Relaxed surfaces of HfC2N4 (Pbcn)

Miller indices refer to the conventional cell with roughly a = 9.6 Å, b = 7.7 Å, c = 5.8 Å. A slab's termination, or an adsorbate's site, needn't be the most stable one. Unless it was free, the lattice is the bulk crystal's, which may come from another functional.

A (001) slab (16 C, 8 Hf and 32 N atoms), relaxed in r2SCAN+rVV10:
56
Lattice="7.4961 0 0 0 9.6448 0 0 0 25.8965" pbc="T T F"
N 7.085 1.095 7.556
N 3.336 3.727 7.556
C 6.645 2.201 7.816
C 2.896 2.621 7.816
N 2.457 1.514 8.094
N 6.205 3.308 8.094
Hf 1.058 0.166 8.656
Hf 4.806 4.656 8.656
N 5.905 6.474 8.722
N 2.157 7.993 8.722
C 2.628 6.987 9.172
C 6.376 7.48 9.172
N 3.132 5.94 9.627
N 6.88 8.527 9.627
N 0.715 1.071 10.502
N 4.463 3.752 10.502
C 1.095 2.237 10.742
C 4.843 2.586 10.742
N 5.191 1.471 10.963
N 1.443 3.351 10.963
Hf 2.793 4.887 11.467
Hf 6.541 9.58 11.467
N 1.362 6.27 12.07
N 5.11 8.197 12.07
C 4.719 7.1 12.341
C 0.971 7.367 12.341
N 4.307 5.966 12.625
N 0.559 8.501 12.625
N 6.937 1.144 13.271
N 3.189 3.678 13.271
C 6.525 2.278 13.555
C 2.777 2.545 13.555
N 2.386 1.447 13.826
N 6.134 3.375 13.826
Hf 0.956 0.064 14.429
Hf 4.704 4.758 14.429
N 6.054 6.294 14.934
N 2.306 8.174 14.934
C 2.653 7.059 15.154
C 6.401 7.408 15.154
N 3.033 5.893 15.395
N 6.781 8.574 15.395
N 0.616 1.118 16.269
N 4.364 3.705 16.269
C 1.12 2.165 16.725
C 4.868 2.658 16.725
N 5.339 1.652 17.175
N 1.591 3.171 17.175
Hf 2.69 4.989 17.241
Hf 6.439 9.479 17.241
N 1.291 6.336 17.803
N 5.039 8.131 17.803
C 4.6 7.024 18.081
C 0.852 7.443 18.081
N 4.16 5.918 18.34
N 0.412 8.549 18.34

A (010) slab (16 C, 8 Hf and 32 N atoms), relaxed in r2SCAN+rVV10:
56
Lattice="5.7955 0 0 0 9.6448 0 0 0 28.8672" pbc="T T F"
N 0.208 3.569 7.637
N 2.69 6.076 7.637
C 5.476 2.506 7.954
C 3.217 7.139 7.954
N 4.964 1.454 8.263
N 3.729 8.191 8.263
Hf 1.449 4.822 8.605
Hf 4.347 0 9.585
N 2.48 3.566 9.816
N 0.418 6.079 9.816
C 2.511 2.369 9.949
C 0.387 7.276 9.949
N 2.57 1.151 10.112
N 0.328 8.494 10.112
N 5.451 1.134 11.221
N 3.242 8.511 11.221
Hf 1.449 0 11.666
C 5.189 2.263 11.661
C 3.504 7.382 11.661
N 4.941 3.36 12.073
N 3.752 6.285 12.073
N 2.006 1.454 13.049
N 0.892 8.19 13.049
C 2.266 2.555 13.438
Hf 4.347 4.822 13.436
C 0.632 7.09 13.438
N 2.541 3.691 13.852
N 0.356 5.953 13.852
N 5.439 3.691 15.016
N 3.254 5.953 15.016
C 5.163 2.555 15.429
Hf 1.449 4.822 15.432
C 3.53 7.09 15.429
N 4.904 1.454 15.819
N 3.789 8.19 15.819
N 2.043 3.36 16.794
N 0.854 6.285 16.794
Hf 4.347 0 17.201
C 2.291 2.263 17.206
C 0.607 7.382 17.206
N 2.553 1.134 17.646
N 0.344 8.511 17.646
N 5.468 1.151 18.756
N 3.226 8.494 18.756
C 5.408 2.369 18.918
C 3.285 7.276 18.918
N 5.377 3.566 19.051
N 3.316 6.079 19.051
Hf 1.449 0 19.282
Hf 4.347 4.822 20.262
N 2.066 1.454 20.604
N 0.832 8.191 20.604
C 2.578 2.506 20.913
C 0.319 7.139 20.913
N 3.105 3.569 21.23
N 5.588 6.076 21.23

A (010) slab (24 C, 12 Hf and 48 N atoms), relaxed in r2SCAN+rVV10 with the first 38 atoms held:
84
Lattice="5.7955 0 0 0 9.6448 0 0 0 36.3633" pbc="T T F"
Hf 4.347 4.822 13.448
C 2.267 2.548 13.46
C 0.631 7.097 13.46
N 2.551 3.685 13.871
N 0.347 5.959 13.871
N 5.448 3.685 14.996
N 3.245 5.959 14.996
C 5.165 2.548 15.407
Hf 1.449 4.822 15.419
C 3.529 7.097 15.407
N 4.897 1.45 15.791
N 3.796 8.194 15.791
N 1.999 3.372 16.824
N 0.899 6.273 16.824
Hf 4.347 0 17.197
C 2.267 2.274 17.208
C 0.631 7.37 17.208
N 2.551 1.137 17.619
N 0.347 8.508 17.619
N 5.448 1.137 18.744
N 3.245 8.508 18.744
Hf 1.449 0 19.167
C 5.165 2.274 19.155
C 3.529 7.37 19.155
N 4.897 3.372 19.539
N 3.796 6.273 19.539
N 1.999 1.45 20.572
N 0.899 8.194 20.572
Hf 4.347 4.822 20.945
C 2.267 2.548 20.956
C 0.631 7.097 20.956
N 2.551 3.685 21.367
N 0.347 5.959 21.367
N 5.448 3.685 22.492
N 3.245 5.959 22.492
C 5.165 2.548 22.904
Hf 1.449 4.822 22.915
C 3.529 7.097 22.904
N 0.209 3.566 7.645
N 2.689 6.078 7.645
C 5.476 2.504 7.965
C 3.217 7.14 7.965
N 4.963 1.454 8.277
N 3.73 8.191 8.277
Hf 1.449 4.822 8.61
Hf 4.347 0 9.6
N 2.48 3.567 9.824
N 0.418 6.078 9.824
C 2.512 2.371 9.962
C 0.386 7.274 9.962
N 2.573 1.154 10.13
N 0.325 8.491 10.13
N 5.453 1.133 11.232
N 3.24 8.512 11.232
Hf 1.449 0 11.677
C 5.187 2.265 11.666
C 3.506 7.38 11.666
N 4.934 3.363 12.07
N 3.76 6.282 12.07
N 2.001 1.45 13.07
N 0.896 8.194 13.07
N 4.899 1.45 23.293
N 3.794 8.194 23.293
N 2.036 3.363 24.293
N 0.862 6.282 24.293
Hf 4.347 0 24.686
C 2.289 2.265 24.697
C 0.608 7.38 24.697
N 2.556 1.133 25.131
N 0.342 8.512 25.131
N 5.47 1.154 26.233
N 3.223 8.491 26.233
C 5.409 2.371 26.402
C 3.284 7.274 26.402
N 5.378 3.567 26.54
N 3.316 6.078 26.54
Hf 1.449 0 26.763
Hf 4.347 4.822 27.753
N 2.065 1.454 28.086
N 0.832 8.191 28.086
C 2.579 2.504 28.398
C 0.319 7.14 28.398
N 3.107 3.566 28.718
N 5.587 6.078 28.718

A (001) slab (24 C, 12 Hf and 48 N atoms), relaxed in r2SCAN+rVV10 with the first 40 atoms held:
84
Lattice="7.4961 0 0 0 9.6448 0 0 0 31.6921" pbc="T T F"
N 1.358 6.273 12.05
N 5.106 8.194 12.05
C 4.722 7.097 12.317
C 0.974 7.37 12.317
N 4.311 5.959 12.601
N 0.563 8.508 12.601
N 6.934 1.137 13.296
N 3.186 3.685 13.296
C 6.522 2.274 13.579
C 2.774 2.548 13.579
N 2.39 1.45 13.847
N 6.138 3.372 13.847
Hf 0.985 0 14.397
Hf 4.733 4.822 14.397
N 6.138 6.273 14.947
N 2.39 8.194 14.947
C 2.774 7.097 15.215
C 6.522 7.37 15.215
N 3.186 5.959 15.499
N 6.934 8.508 15.499
N 0.563 1.137 16.193
N 4.311 3.685 16.193
C 0.974 2.274 16.477
C 4.722 2.548 16.477
N 5.106 1.45 16.745
N 1.358 3.372 16.745
Hf 6.511 0 17.295
Hf 2.763 4.822 17.295
N 1.358 6.273 17.845
N 5.106 8.194 17.845
C 4.722 7.097 18.113
C 0.974 7.37 18.113
N 4.311 5.959 18.397
N 0.563 8.508 18.397
N 6.934 1.137 19.091
N 3.186 3.685 19.091
C 6.522 2.274 19.375
C 2.774 2.548 19.375
N 2.39 1.45 19.642
N 6.138 3.372 19.642
N 7.066 1.101 7.558
N 3.318 3.722 7.558
C 6.626 2.207 7.816
C 2.878 2.616 7.816
N 2.438 1.508 8.093
N 6.186 3.314 8.093
Hf 1.036 0.16 8.653
Hf 4.784 4.662 8.653
N 5.877 6.484 8.728
N 2.129 7.983 8.728
C 2.602 6.976 9.176
C 6.35 7.491 9.176
N 3.108 5.93 9.63
N 6.856 8.537 9.63
N 0.699 1.069 10.499
N 4.447 3.754 10.499
C 1.08 2.232 10.744
C 4.828 2.59 10.744
N 5.173 1.477 10.972
N 1.425 3.346 10.972
Hf 2.782 4.866 11.477
Hf 6.53 9.601 11.477
Hf 0.966 0.044 20.215
Hf 4.714 4.779 20.215
N 6.071 6.299 20.72
N 2.323 8.168 20.72
C 2.668 7.055 20.948
C 6.417 7.412 20.948
N 3.049 5.891 21.193
N 6.797 8.576 21.193
N 0.64 1.108 22.062
N 4.388 3.715 22.062
C 1.146 2.154 22.516
C 4.894 2.669 22.516
N 5.367 1.662 22.964
N 1.619 3.161 22.964
Hf 2.712 4.983 23.04
Hf 6.46 9.484 23.04
N 1.31 6.331 23.599
N 5.058 8.136 23.599
C 4.618 7.029 23.876
C 0.87 7.438 23.876
N 4.179 5.923 24.134
N 0.43 8.544 24.134
